Relaxed structures: LaAl2C2

Films of LaAl2C2 with (10-11) faces were cut to different thicknesses. Each has the bulk's composition, and bare surfaces. Indices refer to the conventional cell of the ordered crystal (P-3m1). The in-plane lattice was held at the bulk's, and all atoms relaxed.

LaAl2C2 (P-3m1), relaxed in PBEsol (VASP):
{"group": "P-3m1", "cell": {"a": 3.49, "c": 6.53}, "sites": [["Al", "2d", "1/3", "2/3", 0.3694], ["C", "2d", "1/3", "2/3", 0.6989], ["La", "1a", 0, 0, 0]]}

The (10-11) surface of LaAl2C2 (P-3m1), 5.5 Å film, relaxed in r2SCAN (VASP):
10
Lattice="3.4971 0 0 -1.7485 7.2607 0 0 0 17.3734" pbc="T T F"
Al 0 5.318 6.807
C 1.749 6.16 7.132
La 1.749 1.378 7.186
C 0 3.463 7.65
Al 1.749 4.243 8.332
Al 1.749 6.862 9.041
C 1.749 0.382 9.723
La 0 2.467 10.188
C 1.749 4.945 10.242
Al 0 5.788 10.566

The (10-11) surface of LaAl2C2 (P-3m1), 5.5 Å film, relaxed in PBEsol (VASP):
10
Lattice="3.49 0 0 -1.745 7.1955 0 0 0 17.3734" pbc="T T F"
Al 0 5.277 6.803
C 1.745 6.132 7.128
La 1.745 1.347 7.2
C 0 3.404 7.642
Al 1.745 4.194 8.328
Al 1.745 6.811 9.046
C 1.745 0.406 9.732
La 0 2.463 10.173
C 1.745 4.874 10.245
Al 0 5.729 10.571

The (10-11) surface of LaAl2C2 (P-3m1), 8.2 Å film, relaxed in r2SCAN (VASP):
15
Lattice="3.4971 0 0 -1.7485 7.2607 0 0 0 20.1164" pbc="T T F"
Al 0 5.41 6.781
C 1.749 6.253 7.219
La 1.749 1.36 7.285
C 0 3.518 7.455
Al 1.749 4.276 8.214
Al 1.749 6.754 9.23
C 1.749 0.304 9.9
La 0 2.563 10.058
C 1.749 4.823 10.216
Al 0 5.633 10.887
Al 1.749 0.851 11.902
C 0 1.609 12.661
La 1.749 3.766 12.832
C 0 6.134 12.897
Al 1.749 6.977 13.335

The (10-11) surface of LaAl2C2 (P-3m1), 8.2 Å film, relaxed in PBEsol (VASP):
15
Lattice="3.49 0 0 -1.745 7.1955 0 0 0 20.1164" pbc="T T F"
Al 0 5.349 6.777
C 1.745 6.206 7.217
La 1.745 1.314 7.308
C 0 3.447 7.461
Al 1.745 4.217 8.221
Al 1.745 6.697 9.229
C 1.745 0.323 9.893
La 0 2.54 10.058
C 1.745 4.758 10.223
Al 0 5.579 10.887
Al 1.745 0.864 11.895
C 0 1.633 12.655
La 1.745 3.766 12.808
C 0 6.069 12.899
Al 1.745 6.927 13.339

The (10-11) surface of LaAl2C2 (P-3m1), 11.0 Å film, relaxed in r2SCAN (VASP):
20
Lattice="3.4971 0 0 -1.7485 7.2607 0 0 0 22.8593" pbc="T T F"
Al 0 5.425 6.776
C 1.749 6.28 7.203
La 1.749 1.358 7.309
C 0 3.528 7.461
Al 1.749 4.29 8.204
Al 1.749 6.767 9.233
C 1.749 0.327 9.93
La 0 2.57 10.101
C 1.749 4.864 10.16
Al 0 5.645 10.874
Al 1.749 0.763 11.985
C 0 1.544 12.699
La 1.749 3.838 12.758
C 0 6.081 12.929
Al 1.749 6.902 13.627
Al 0 2.118 14.656
C 1.749 2.88 15.398
La 0 5.05 15.551
C 0 0.128 15.656
Al 1.749 0.983 16.084

The (10-11) surface of LaAl2C2 (P-3m1), 11.0 Å film, relaxed in PBEsol (VASP):
20
Lattice="3.49 0 0 -1.745 7.1955 0 0 0 22.8593" pbc="T T F"
Al 0 5.358 6.782
C 1.745 6.227 7.209
La 1.745 1.309 7.338
C 0 3.451 7.474
Al 1.745 4.222 8.216
Al 1.745 6.701 9.237
C 1.745 0.34 9.922
La 0 2.548 10.113
C 1.745 4.795 10.173
Al 0 5.581 10.885
Al 1.745 0.77 11.975
C 0 1.556 12.687
La 1.745 3.802 12.747
C 0 6.01 12.937
Al 1.745 6.845 13.622
Al 0 2.128 14.643
C 1.745 2.9 15.385
La 0 5.041 15.521
C 0 0.123 15.651
Al 1.745 0.993 16.077
